Relaxed crystal structures

Mn3RuGaSb5 (Cmmm), relaxed in r2SCAN+rVV10:
{"group": "Cmmm", "cell": {"a": 5.333, "b": 9.319, "c": 8.843}, "sites": [["Mn", "2a", 0, 0, 0], ["Mn", "4f", 0.25, 0.25, 0.5], ["Ru", "2d", 0, 0, 0.5], ["Ga", "2c", 0.5, 0, 0.5], ["Sb", "2b", 0.5, 0, 0], ["Sb", "8n", 0, 0.1737, 0.2472]]}

Mn3RuGaSb5 (R3m), relaxed in r2SCAN+rVV10:
{"group": "R3m", "cell": {"a": 4.177, "c": 44.604}, "sites": [["Ru", "3a", 0, 0, 0.0278], ["Mn", "3a", 0, 0, 0.0872], ["Mn", "3a", 0, 0, 0.1518], ["Mn", "3a", 0, 0, 0.2179], ["Ga", "3a", 0, 0, 0.9705], ["Sb", "3a", 0, 0, 0.6659], ["Sb", "3a", 0, 0, 0.3869], ["Sb", "3a", 0, 0, 0.7863], ["Sb", "3a", 0, 0, 0.5171], ["Sb", "3a", 0, 0, 0.9124]]}

Mn3RuGaSb5 (P3m1), relaxed in r2SCAN+rVV10:
{"group": "P3m1", "cell": {"a": 4.169, "c": 29.182}, "sites": [["Sb", "1b", "1/3", "2/3", 0], ["Mn", "1a", 0, 0, 0.0422], ["Sb", "1c", "2/3", "1/3", 0.0938], ["Mn", "1a", 0, 0, 0.1431], ["Sb", "1b", "1/3", "2/3", 0.1922], ["Mn", "1a", 0, 0, 0.2416], ["Sb", "1c", "2/3", "1/3", 0.2903], ["Mn", "1a", 0, 0, 0.3393], ["Sb", "1b", "1/3", "2/3", 0.3884], ["Mn", "1a", 0, 0, 0.4372], ["Sb", "1c", "2/3", "1/3", 0.4867], ["Mn", "1a", 0, 0, 0.536], ["Sb", "1b", "1/3", "2/3", 0.5888], ["Ru", "1a", 0, 0, 0.6287], ["Ga", "1c", "2/3", "1/3", 0.6568], ["Ru", "1b", "1/3", "2/3", 0.6909], ["Sb", "1a", 0, 0, 0.727], ["Sb", "1b", "1/3", "2/3", 0.7894], ["Sb", "1c", "2/3", "1/3", 0.8704], ["Ga", "1b", "1/3", "2/3", 0.9097]]}

Mn3RuGaSb5 (P3m1), relaxed in r2SCAN+rVV10:
{"group": "P3m1", "cell": {"a": 4.182, "c": 114.692}, "sites": [["Sb", "1b", "1/3", "2/3", 0], ["Sb", "1c", "2/3", "1/3", 0.0238], ["Sb", "1b", "1/3", "2/3", 0.0487], ["Sb", "1c", "2/3", "1/3", 0.0736], ["Sb", "1b", "1/3", "2/3", 0.0984], ["Sb", "1c", "2/3", "1/3", 0.1232], ["Sb", "1b", "1/3", "2/3", 0.148], ["Sb", "1c", "2/3", "1/3", 0.1727], ["Sb", "1b", "1/3", "2/3", 0.1976], ["Sb", "1c", "2/3", "1/3", 0.2223], ["Sb", "1b", "1/3", "2/3", 0.2471], ["Sb", "1c", "2/3", "1/3", 0.2719], ["Sb", "1b", "1/3", "2/3", 0.2967], ["Sb", "1c", "2/3", "1/3", 0.3214], ["Sb", "1b", "1/3", "2/3", 0.3462], ["Sb", "1c", "2/3", "1/3", 0.371], ["Sb", "1b", "1/3", "2/3", 0.3958], ["Sb", "1c", "2/3", "1/3", 0.4206], ["Sb", "1b", "1/3", "2/3", 0.4454], ["Sb", "1c", "2/3", "1/3", 0.4702], ["Sb", "1b", "1/3", "2/3", 0.495], ["Sb", "1c", "2/3", "1/3", 0.5197], ["Sb", "1b", "1/3", "2/3", 0.5446], ["Sb", "1c", "2/3", "1/3", 0.5695], ["Sb", "1b", "1/3", "2/3", 0.5959], ["Mn", "1a", 0, 0, 0.0107], ["Mn", "1a", 0, 0, 0.0363], ["Mn", "1a", 0, 0, 0.0612], ["Mn", "1a", 0, 0, 0.086], ["Mn", "1a", 0, 0, 0.1108], ["Mn", "1a", 0, 0, 0.1356], ["Mn", "1a", 0, 0, 0.1604], ["Mn", "1a", 0, 0, 0.1851], ["Mn", "1a", 0, 0, 0.2099], ["Mn", "1a", 0, 0, 0.2347], ["Mn", "1a", 0, 0, 0.2595], ["Mn", "1a", 0, 0, 0.2843], ["Mn", "1a", 0, 0, 0.3091], ["Mn", "1a", 0, 0, 0.3338], ["Mn", "1a", 0, 0, 0.3586], ["Mn", "1a", 0, 0, 0.3834], ["Mn", "1a", 0, 0, 0.4082], ["Mn", "1a", 0, 0, 0.433], ["Mn", "1a", 0, 0, 0.4578], ["Mn", "1a", 0, 0, 0.4826], ["Mn", "1a", 0, 0, 0.5074], ["Mn", "1a", 0, 0, 0.5322], ["Mn", "1a", 0, 0, 0.557], ["Mn", "1a", 0, 0, 0.5821], ["Ru", "1a", 0, 0, 0.6054], ["Ga", "1c", "2/3", "1/3", 0.6137], ["Ru", "1b", "1/3", "2/3", 0.6203], ["Ga", "1a", 0, 0, 0.6286], ["Ru", "1c", "2/3", "1/3", 0.6363], ["Ga", "1b", "1/3", "2/3", 0.6435], ["Ru", "1a", 0, 0, 0.6513], ["Ga", "1c", "2/3", "1/3", 0.6589], ["Ru", "1b", "1/3", "2/3", 0.6664], ["Ga", "1a", 0, 0, 0.6742], ["Ru", "1c", "2/3", "1/3", 0.6815], ["Ga", "1b", "1/3", "2/3", 0.6892], ["Ru", "1a", 0, 0, 0.6975], ["Ga", "1c", "2/3", "1/3", 0.7038], ["Ru", "1b", "1/3", "2/3", 0.7133], ["Sb", "1a", 0, 0, 0.7217], ["Sb", "1b", "1/3", "2/3", 0.7376], ["Sb", "1c", "2/3", "1/3", 0.7586], ["Sb", "1a", 0, 0, 0.7727], ["Sb", "1b", "1/3", "2/3", 0.7932], ["Sb", "1c", "2/3", "1/3", 0.807], ["Sb", "1a", 0, 0, 0.8277], ["Sb", "1b", "1/3", "2/3", 0.8415], ["Sb", "1c", "2/3", "1/3", 0.8623], ["Sb", "1a", 0, 0, 0.876], ["Sb", "1b", "1/3", "2/3", 0.897], ["Sb", "1c", "2/3", "1/3", 0.9108], ["Sb", "1a", 0, 0, 0.9317], ["Sb", "1b", "1/3", "2/3", 0.9456], ["Sb", "1c", "2/3", "1/3", 0.9677], ["Ga", "1b", "1/3", "2/3", 0.9769]]}

Mn3RuSb4 (P-3m1), relaxed in r2SCAN+rVV10:
{"group": "P-3m1", "cell": {"a": 4.152, "c": 11.116}, "sites": [["Ru", "1a", 0, 0, 0], ["Mn", "2c", 0, 0, 0.2404], ["Mn", "1b", 0, 0, 0.5], ["Sb", "2d", "1/3", "2/3", 0.1061], ["Sb", "2d", "2/3", "1/3", 0.3709]]}

Mn3RuGaSb5 (P63mc), relaxed in r2SCAN+rVV10:
{"group": "P6_3mc", "cell": {"a": 4.141, "c": 30.458}, "sites": [["Mn", "2a", 0, 0, 0.051], ["Mn", "2a", 0, 0, 0.149], ["Ru", "2a", 0, 0, 0.2374], ["Mn", "2a", 0, 0, 0.3271], ["Sb", "2b", "1/3", "2/3", 0.4948], ["Sb", "2b", "1/3", "2/3", 0.102], ["Sb", "2b", "1/3", "2/3", 0.6985], ["Sb", "2b", "1/3", "2/3", 0.2764], ["Sb", "2b", "1/3", "2/3", 0.8689], ["Ga", "2b", "1/3", "2/3", 0.9546]]}

Mn3RuGaSb5 (C2/m), relaxed in r2SCAN+rVV10:
{"group": "C2/m", "cell": {"a": 36.657, "b": 4.223, "c": 5.357, "beta": 89.9}, "sites": [["Mn", "2a", 0, 0, 0], ["Mn", "2c", 0, 0, 0.5], ["Mn", "4i", 0.4036, 0, -0.0012], ["Mn", "4i", 0.3994, 0, 0.4989], ["Ru", "4i", 0.1975, 0, -0.0061], ["Ga", "4i", 0.2018, 0, 0.4968], ["Sb", "4i", 0.0661, 0, 0.253], ["Sb", "4i", 0.2665, 0, 0.1988], ["Sb", "4i", 0.4673, 0, 0.2505], ["Sb", "4i", 0.6643, 0, 0.2226], ["Sb", "4i", 0.869, 0, 0.2324]]}

MnRuSb2 (P-3m1), relaxed in r2SCAN+rVV10:
{"group": "P-3m1", "cell": {"a": 4.137, "c": 5.358}, "sites": [["Ru", "1a", 0, 0, 0], ["Mn", "1b", 0, 0, 0.5], ["Sb", "2d", "1/3", "2/3", 0.2244]]}

Mn3RuGaSb5 (P3m1), relaxed in r2SCAN+rVV10:
{"group": "P3m1", "cell": {"a": 4.17, "c": 117.516}, "sites": [["Mn", "1a", 0, 0, 0.0141], ["Mn", "1a", 0, 0, 0.0389], ["Mn", "1a", 0, 0, 0.0632], ["Mn", "1a", 0, 0, 0.0875], ["Mn", "1a", 0, 0, 0.1118], ["Mn", "1a", 0, 0, 0.1361], ["Mn", "1a", 0, 0, 0.1604], ["Mn", "1a", 0, 0, 0.1846], ["Mn", "1a", 0, 0, 0.2089], ["Mn", "1a", 0, 0, 0.2332], ["Mn", "1a", 0, 0, 0.2575], ["Mn", "1a", 0, 0, 0.2818], ["Mn", "1a", 0, 0, 0.3061], ["Mn", "1a", 0, 0, 0.3303], ["Mn", "1a", 0, 0, 0.3546], ["Mn", "1a", 0, 0, 0.3791], ["Mn", "1a", 0, 0, 0.4245], ["Mn", "1a", 0, 0, 0.4699], ["Mn", "1a", 0, 0, 0.5153], ["Mn", "1a", 0, 0, 0.5606], ["Mn", "1a", 0, 0, 0.606], ["Mn", "1a", 0, 0, 0.6513], ["Mn", "1a", 0, 0, 0.6967], ["Mn", "1a", 0, 0, 0.7426], ["Ru", "1a", 0, 0, 0.4018], ["Ru", "1a", 0, 0, 0.4472], ["Ru", "1a", 0, 0, 0.4926], ["Ru", "1a", 0, 0, 0.5379], ["Ru", "1a", 0, 0, 0.5833], ["Ru", "1a", 0, 0, 0.6287], ["Ru", "1a", 0, 0, 0.674], ["Ru", "1a", 0, 0, 0.7195], ["Ga", "1c", "2/3", "1/3", 0.7755], ["Ga", "1b", "1/3", "2/3", 0.806], ["Ga", "1a", 0, 0, 0.8365], ["Ga", "1c", "2/3", "1/3", 0.867], ["Ga", "1b", "1/3", "2/3", 0.8975], ["Ga", "1a", 0, 0, 0.928], ["Ga", "1c", "2/3", "1/3", 0.9585], ["Ga", "1b", "1/3", "2/3", 0.9891], ["Sb", "1c", "2/3", "1/3", -0.0009], ["Sb", "1b", "1/3", "2/3", 0.0269], ["Sb", "1c", "2/3", "1/3", 0.051], ["Sb", "1b", "1/3", "2/3", 0.0754], ["Sb", "1c", "2/3", "1/3", 0.0997], ["Sb", "1b", "1/3", "2/3", 0.124], ["Sb", "1c", "2/3", "1/3", 0.1482], ["Sb", "1b", "1/3", "2/3", 0.1725], ["Sb", "1c", "2/3", "1/3", 0.1968], ["Sb", "1b", "1/3", "2/3", 0.2211], ["Sb", "1c", "2/3", "1/3", 0.2454], ["Sb", "1b", "1/3", "2/3", 0.2696], ["Sb", "1c", "2/3", "1/3", 0.294], ["Sb", "1b", "1/3", "2/3", 0.3182], ["Sb", "1c", "2/3", "1/3", 0.3425], ["Sb", "1b", "1/3", "2/3", 0.3669], ["Sb", "1c", "2/3", "1/3", 0.3919], ["Sb", "1b", "1/3", "2/3", 0.412], ["Sb", "1c", "2/3", "1/3", 0.4371], ["Sb", "1b", "1/3", "2/3", 0.4573], ["Sb", "1c", "2/3", "1/3", 0.4825], ["Sb", "1b", "1/3", "2/3", 0.5027], ["Sb", "1c", "2/3", "1/3", 0.5278], ["Sb", "1b", "1/3", "2/3", 0.548], ["Sb", "1c", "2/3", "1/3", 0.5732], ["Sb", "1b", "1/3", "2/3", 0.5934], ["Sb", "1c", "2/3", "1/3", 0.6186], ["Sb", "1b", "1/3", "2/3", 0.6387], ["Sb", "1c", "2/3", "1/3", 0.6639], ["Sb", "1b", "1/3", "2/3", 0.6841], ["Sb", "1c", "2/3", "1/3", 0.7092], ["Sb", "1b", "1/3", "2/3", 0.7293], ["Sb", "1c", "2/3", "1/3", 0.7532], ["Sb", "1b", "1/3", "2/3", 0.7836], ["Sb", "1a", 0, 0, 0.8141], ["Sb", "1c", "2/3", "1/3", 0.8446], ["Sb", "1b", "1/3", "2/3", 0.8751], ["Sb", "1a", 0, 0, 0.9056], ["Sb", "1c", "2/3", "1/3", 0.9361], ["Sb", "1b", "1/3", "2/3", 0.9666]]}

Mn3RuGaSb5 (R3m), relaxed in r2SCAN+rVV10:
{"group": "R3m", "cell": {"a": 4.16, "c": 45.151}, "sites": [["Mn", "3a", 0, 0, 0.0356], ["Mn", "3a", 0, 0, 0.1004], ["Ru", "3a", 0, 0, 0.1598], ["Mn", "3a", 0, 0, 0.2199], ["Ga", "3a", 0, 0, 0.9721], ["Sb", "3a", 0, 0, 0.6653], ["Sb", "3a", 0, 0, 0.4022], ["Sb", "3a", 0, 0, 0.8001], ["Sb", "3a", 0, 0, 0.5189], ["Sb", "3a", 0, 0, 0.9145]]}

MnRuSb2 (Pnnm), relaxed in r2SCAN+rVV10:
{"group": "Pnnm", "cell": {"a": 5.393, "b": 7.04, "c": 4.127}, "sites": [["Ru", "2a", 0, 0, 0], ["Mn", "2d", 0, 0.5, 0.5], ["Sb", "4g", 0.2576, 0.3369, 0]]}

Mn3RuGaSb5 (P3m1), relaxed in r2SCAN+rVV10:
{"group": "P3m1", "cell": {"a": 4.152, "c": 14.476}, "sites": [["Ru", "1b", "1/3", "2/3", 0.13], ["Mn", "1b", "1/3", "2/3", 0.3176], ["Mn", "1c", "2/3", "1/3", 0.6504], ["Mn", "1c", "2/3", "1/3", 0.8485], ["Ga", "1c", "2/3", "1/3", 0.0717], ["Sb", "1a", 0, 0, 0.2127], ["Sb", "1c", "2/3", "1/3", 0.405], ["Sb", "1b", "1/3", "2/3", 0.5605], ["Sb", "1a", 0, 0, 0.743], ["Sb", "1b", "1/3", "2/3", 0.9476]]}

RuSb (P63/mmc), relaxed in r2SCAN+rVV10:
{"group": "P6_3/mmc", "cell": {"a": 3.896, "c": 5.723}, "sites": [["Ru", "2a", 0, 0, 0], ["Sb", "2c", "1/3", "2/3", 0.25]]}

Mn3RuGaSb5 (P21/c), relaxed in r2SCAN+rVV10:
{"group": "P2_1/c", "cell": {"a": 23.258, "b": 7.326, "c": 9.98, "beta": 101.06}, "sites": [["Mn", "4e", 0.0262, 0.2496, 0.4271], ["Mn", "4e", 0.0754, 0.7503, 0.2821], ["Mn", "4e", 0.1289, 0.248, 0.6404], ["Mn", "4e", 0.1779, 0.7524, 0.4892], ["Mn", "4e", 0.2802, 0.7388, 0.7039], ["Mn", "4e", 0.3303, 0.2418, 0.5424], ["Ru", "4e", 0.3294, 0.1107, 0.2908], ["Ru", "4e", 0.4802, 0.749, 0.0987], ["Ga", "4e", 0.23, 0.2428, 0.8339], ["Ga", "4e", 0.4263, 0.2463, 0.2324], ["Sb", "4e", 0.0261, 0.0801, 0.6768], ["Sb", "4e", 0.0757, 0.5798, 0.5317], ["Sb", "4e", 0.1284, 0.075, 0.3894], ["Sb", "4e", 0.1789, 0.5941, 0.2393], ["Sb", "4e", 0.2288, 0.0785, 0.0849], ["Sb", "4e", 0.2821, 0.6025, 0.9596], ["Sb", "4e", 0.3422, 0.0225, 0.8216], ["Sb", "4e", 0.3785, 0.6078, 0.619], ["Sb", "4e", 0.4322, 0.0611, 0.4875], ["Sb", "4e", 0.4713, 0.5911, 0.3494]]}
